Relaxed surfaces of CaAsBO5 (P31)

Miller indices refer to the conventional cell with roughly a = 6.9 Å, c = 6.7 Å. A slab's termination, or an adsorbate's site, needn't be the most stable one. Unless it was free, the lattice is the bulk crystal's, which may come from another functional.

A (10-10) slab (6 As, 6 B, 6 Ca and 30 O atoms), relaxed in r2SCAN with the first 18 atoms held:
48
Lattice="6.7418 0 0 0 6.8666 0 0 0 28.2611" pbc="T T F"
B 2.066 2.994 11.779
O 4.475 6.511 12.047
O 2.42 1.574 12.199
O 0.173 5.22 12.326
O 2.205 3.623 13.171
O 6.722 1.169 13.457
Ca 4.495 4.831 13.668
As 1.138 4.869 13.71
O 2.227 6.053 14.072
O 4.474 2.622 14.508
Ca 2.248 1.43 14.717
As 5.633 1.447 14.663
O 6.721 4.416 14.804
O 4.667 0.073 15.052
O 6.7 1.603 16.012
O 2.226 3.262 16.21
O 4.452 5.073 16.34
B 4.313 6.594 16.491
O 0.296 4.509 7.654
O 4.586 5.972 8.345
As 5.742 4.822 8.637
Ca 2.404 4.892 8.91
O 4.679 3.52 9.112
O 6.666 5.118 10.107
O 2.258 6.763 10.219
O 4.578 1.657 10.498
B 4.37 3.161 10.52
O 2.965 3.496 10.768
As 3.427 0.593 11.186
Ca 6.713 0.574 11.264
O 0.713 3.047 11.29
B 6.551 4.183 11.286
O 5.205 3.765 11.515
O 2.943 0.086 16.742
Ca 0.07 4.013 17.072
As 3.357 4.019 17.176
B 6.561 0.757 17.287
O 0.662 6.467 17.311
O 5.181 0.338 17.467
B 2.039 6.425 17.754
O 4.466 3.149 18.052
O 2.311 4.986 18.11
O 0.238 1.848 18.241
O 2.227 0.228 19.068
Ca 4.332 1.391 19.462
As 1.054 1.36 19.732
O 2.163 2.444 20.29
O 6.46 0.84 20.564

A (11-20) slab (9 As, 9 B, 9 Ca and 45 O atoms), relaxed in r2SCAN with the first 27 atoms held:
72
Lattice="6.7418 0 0 0 11.8933 0 0 0 24.948" pbc="T T F"
B 6.56 6.516 10.571
O 6.722 2.862 10.945
O 2.226 9.245 10.943
O 4.667 1.116 11.779
O 2.205 5.131 11.925
O 0.173 6.936 11.991
O 4.452 10.748 11.962
As 5.633 2.5 12.129
As 3.386 9.4 12.118
Ca 0 9.454 12.135
Ca 2.248 2.458 12.168
O 4.475 8.193 12.396
O 4.474 3.595 12.582
B 4.313 0.096 12.852
As 1.138 5.94 13.015
Ca 4.495 5.928 12.959
O 2.96 0.297 13.272
O 6.7 1.961 13.375
O 2.42 9.788 13.492
O 0.713 11.492 13.454
O 6.721 5 13.736
B 2.066 11.228 13.838
O 2.227 6.784 13.92
O 5.207 0.105 13.968
B 6.56 0.569 14.005
O 2.226 3.298 14.377
O 6.722 8.809 14.379
O 2.081 3.542 7.511
O 0.208 8.631 7.513
O 4.682 7.039 8.357
As 3.317 3.487 8.596
O 4.556 4.709 8.65
As 5.743 8.373 8.599
O 0.096 0.993 8.676
O 4.327 2.17 8.705
Ca 6.705 3.259 8.68
Ca 2.297 8.707 8.69
O 2.232 10.983 8.667
O 4.614 9.574 8.905
B 4.343 6.012 9.391
Ca 4.545 11.866 9.437
As 1.137 0.008 9.574
O 2.946 6.209 9.752
O 0.689 5.521 10.023
O 6.673 7.909 10.005
O 2.449 3.831 10.084
B 2.058 5.257 10.296
O 0.005 10.97 10.448
O 2.182 0.871 10.592
O 5.19 6.065 10.587
O 4.386 4.786 15.22
O 4.81 7.023 15.173
Ca 6.67 3.387 15.275
O 0.176 1.015 15.447
Ca 2.251 8.53 15.356
O 2.186 11.037 15.381
As 3.333 3.472 15.574
As 5.656 8.468 15.578
O 4.434 2.325 16.027
O 4.415 9.461 16.049
B 4.637 5.915 16.122
Ca 4.434 11.855 16.181
As 1.107 11.862 16.495
O 2.289 4.143 16.848
O 0.027 7.857 16.829
O 5.872 5.609 16.857
O 3.514 6.221 16.99
B 0.105 6.496 17.145
O 6.642 10.887 17.074
B 2.399 5.492 17.193
O 2.231 0.77 17.391
O 1.29 6.108 17.705
